Relaxed surfaces of Y3GeO7 (C2221)

Miller indices refer to the conventional cell with roughly a = 7.4 Å, b = 10.5 Å, c = 7.4 Å. A slab's termination, or an adsorbate's site, needn't be the most stable one. Unless it was free, the lattice is the bulk crystal's, which may come from another functional.

A (110) slab (4 Ge, 28 O and 12 Y atoms, net moment 3.9 μB), relaxed in r2SCAN with the first 18 atoms held:
44
Lattice="6.284 0 0 0 7.3445 0 0 0 25.9609" pbc="T T F"
O 2.176 3.86 11.417
O 2.311 7.112 11.386
O 4.56 5.508 11.479
Y 1.195 1.8 11.84
Ge 4.004 3.672 11.763
Ge 4.126 0 11.927
Y 0.651 5.472 11.851
O 3.57 1.836 12.211
O 5.954 0.188 12.273
O 5.819 3.44 12.304
O 3.988 3.905 13.657
O 3.919 7.157 13.776
O 1.118 1.836 14.023
O 1.09 5.508 14.043
Y 3.227 1.872 14.59
Y 6.164 0 14.686
Y 0.12 3.672 15.011
Y 3.057 5.545 15.107
O 3.062 1.83 7.943
O 6.2 3.693 7.888
O 6.218 7.234 7.855
O 3.053 5.482 8.144
Y 5.286 1.873 8.634
Y 1.938 3.757 8.934
Y 5.07 5.4 8.868
Y 2.105 7.244 9.039
O 0.94 1.796 9.678
O 0.798 5.556 9.707
O 4.35 0.208 9.921
O 4.284 3.408 9.939
O 5.22 1.822 15.785
O 2.27 3.497 15.833
O 5.181 5.552 15.824
O 2.112 0.177 15.896
O 2.637 5.479 17.5
Ge 2.179 3.598 17.645
Ge 2.118 0.076 17.691
O 0.338 3.914 17.681
Y 5.517 1.808 17.954
Y 4.987 5.516 17.958
O 1.622 1.868 18.081
O 0.384 7.063 18.153
O 3.849 0.226 18.254
O 3.893 3.429 18.271

A (011) slab (8 Ge, 56 O and 24 Y atoms, net moment 8 μB), relaxed in r2SCAN:
88
Lattice="7.4684 0 0 0 12.4948 0 0 0 26.4593" pbc="T T F"
O 0.076 0.385 7.789
O 1.461 2.817 7.926
O 5.895 2.921 7.94
O 2.72 9.504 8.011
O 7.406 6.112 8.161
O 5.182 9.35 8.203
O 3.843 12.471 8.159
Y 1.901 11.619 8.601
Ge 7.302 2.065 8.761
Y 7.1 8.185 8.785
Y 5.728 11.513 8.754
Y 3.987 2.037 8.869
Y 1.635 5 8.931
Y 5.777 4.941 9.031
Ge 3.828 8.361 8.959
O 2.356 7.258 9.123
O 0.154 10.364 9.214
O 5.106 7.092 9.341
O 3.679 4.256 9.43
O 1.345 1.191 9.546
O 6.025 1.085 9.722
O 7.465 3.588 9.893
O 3.749 8.838 10.695
O 2.338 11.337 10.747
O 5.291 11.088 10.932
O 3.748 1.972 11.049
O 7.358 8.251 10.986
O 1.401 5.314 11.109
O 6.023 5.243 11.255
Y 1.966 7.448 11.478
Y 0.225 10.438 11.614
Y 3.493 4.174 11.741
Y 5.444 7.335 11.737
Ge 3.673 10.444 11.739
Ge 7.457 4.1 11.767
Y 5.487 0.819 11.884
Y 2.025 0.906 11.939
O 6.207 2.863 12.332
O 1.503 3.071 12.266
O 0.055 0.002 12.457
O 3.586 6.41 12.541
O 2.214 9.538 12.562
O 3.721 11.948 12.828
O 4.837 9.428 12.873
O 7.455 4.635 13.631
O 1.103 7.156 13.587
O 5.948 7.045 13.898
O 7.32 10.173 13.918
O 3.789 4.087 14.002
O 2.473 1.226 14.127
O 5.238 1.018 14.194
Y 5.76 3.182 14.52
Y 1.753 3.27 14.575
Ge 7.407 6.139 14.72
Y 1.71 9.249 14.723
Y 7.228 12.41 14.718
Ge 3.723 12.483 14.692
Y 3.96 6.146 14.845
Y 5.701 9.135 14.982
O 2.289 11.341 15.204
O 0.014 2.116 15.41
O 5.136 11.27 15.35
O 1.557 5.495 15.527
O 3.624 8.333 15.473
O 6.072 5.246 15.713
O 0.015 7.745 15.764
O 3.731 0.501 16.567
O 2.291 3.004 16.737
O 5.079 2.898 16.914
O 7.414 12.328 17.03
O 1.372 9.492 17.119
O 3.888 6.22 17.246
O 6.09 9.326 17.336
Y 2.042 11.643 17.428
Ge 0.094 8.222 17.5
Y 5.369 11.584 17.529
Y 0.253 2.052 17.59
Ge 3.567 2.024 17.698
Y 1.994 5.07 17.705
Y 3.366 8.399 17.675
Y 5.635 4.965 17.859
O 0.109 4.113 18.3
O 1.448 7.233 18.257
O 3.672 10.472 18.299
O 6.454 7.08 18.448
O 2.161 1.168 18.519
O 5.195 1.272 18.533
O 3.81 3.704 18.67

A (121) slab (12 Ge, 84 O and 36 Y atoms, net moment 6 μB), relaxed in r2SCAN with the first 48 atoms held:
132
Lattice="10.4747 0 0 0.1752 14.5557 0 0 0 26.2485" pbc="T T F"
O 1.397 0.104 11.148
Y 8.03 12.486 11.114
O 1.287 2.996 11.325
O 9.305 3.708 11.287
O 1.375 9.418 12.212
O 3.84 8.669 12.39
O 1.257 12.171 12.431
O 3.418 1.667 12.481
Y 5.231 14.52 12.459
O 0.914 5.225 12.575
O 3.95 5.393 12.612
Y 0.181 7.364 12.576
Y 5.181 10.686 12.579
Ge 10.489 10.736 12.628
O 4.037 12.695 12.587
O 6.525 1.627 12.743
O 9.631 1.888 12.694
Ge 0.073 3.562 12.727
Y 10.519 14.174 12.743
Y 5.382 3.612 12.776
O 6.986 5.436 12.779
O 6.612 8.881 12.769
Y 5.368 7.092 12.932
O 9.385 9.266 12.966
O 9.275 12.158 13.144
O 6.818 12.869 13.105
O 9.187 4.024 14.03
O 1.178 3.275 14.209
O 9.069 6.777 14.249
Y 2.569 9.126 14.277
O 0.931 10.829 14.299
O 1.287 -0.001 14.43
Y 7.993 1.97 14.395
Y 2.518 5.292 14.397
Ge 7.827 5.342 14.446
O 1.375 7.301 14.405
O 8.901 14.386 14.393
O 7.144 11.05 14.512
Ge 8.06 12.723 14.546
O 4.323 0.042 14.597
O 3.95 3.487 14.587
Y 7.857 8.781 14.561
O 4.037 10.789 14.562
Y 2.894 12.774 14.595
Y 2.705 1.698 14.75
O 6.722 3.872 14.785
O 4.155 7.475 14.923
O 6.612 6.764 14.962
O 5.162 13.245 8.15
O 5.534 1.538 8.295
O 6.115 8.453 8.327
O 6.42 5.575 8.644
O 9.359 5.229 8.82
O 9.271 8.942 8.825
O 4.304 12.367 8.758
Y 5.235 3.6 8.969
Y 10.395 10.911 8.963
O 8.992 12.581 8.966
O 9.127 1.695 9.092
O 1.178 5.175 9.093
Y 5.082 10.19 9.117
O 1.3 12.56 9.098
Y 0.227 7.171 9.233
Y 10.352 14.303 9.226
Ge 5.227 0.181 9.261
O 1.552 1.42 9.265
O 4.304 5.683 9.325
Ge 5.377 7.146 9.272
Y 10.505 3.302 9.408
O 1.393 9.251 9.422
O 3.984 8.343 9.641
O 3.567 3.064 10.194
O 3.82 0.152 10.329
O 6.6 14.326 10.474
Y 7.827 5.378 10.633
O 6.492 3.503 10.662
O 3.555 10.595 10.689
O 6.529 10.751 10.655
Y 2.742 12.699 10.731
O 6.352 7.177 10.765
Ge 2.54 1.667 10.891
Y 2.544 5.074 10.88
O 9.256 7.119 10.897
O 1.807 7.211 10.912
Ge 2.642 8.906 10.871
Y 7.983 1.733 10.988
Y 7.987 8.955 11
O 9.605 10.801 10.98
O 9.212 14.293 11.062
O 6.692 13.165 15.834
O 6.399 1.437 15.951
Y 10.331 3.646 16.119
O 9.13 12.397 16.051
O 9.141 1.862 16.204
O 8.689 5.261 16.21
Ge 5.379 7.136 16.219
O 6.131 8.922 16.205
Y 10.479 14.497 16.249
O 9.187 9.157 16.311
Y 5.482 11.068 16.294
Ge 5.439 14.547 16.287
Y 5.241 3.405 16.392
Y 10.475 7.214 16.359
O 1.67 9.071 16.446
Y 0.188 10.877 16.368
O 1.352 5.294 16.453
O 1.485 12.726 16.515
O 1.32 1.815 16.719
O 4.394 5.579 16.67
O 4.258 13.058 16.654
O 3.981 1.457 16.769
O 6.291 6.972 17.809
O 3.866 10.528 17.845
Y 7.753 12.931 17.829
Y 7.763 1.646 17.877
Ge 2.619 1.69 17.932
Y 7.637 8.811 17.893
O 6.676 3.575 18.049
Ge 2.436 9.539 17.964
O 7.047 10.901 18.023
O 6.276 14.515 17.999
Y 2.748 5.481 18.052
O 9.253 14.422 18.113
Y 7.904 5.41 18.176
O 9.116 7.199 18.233
Y 2.766 12.682 18.178
O 2.952 3.344 18.442
O 9.212 3.542 18.395
O 1.294 10.763 18.514
O 1.436 7.216 18.565
O 2.762 7.903 18.703
O 2.419 0.221 18.817
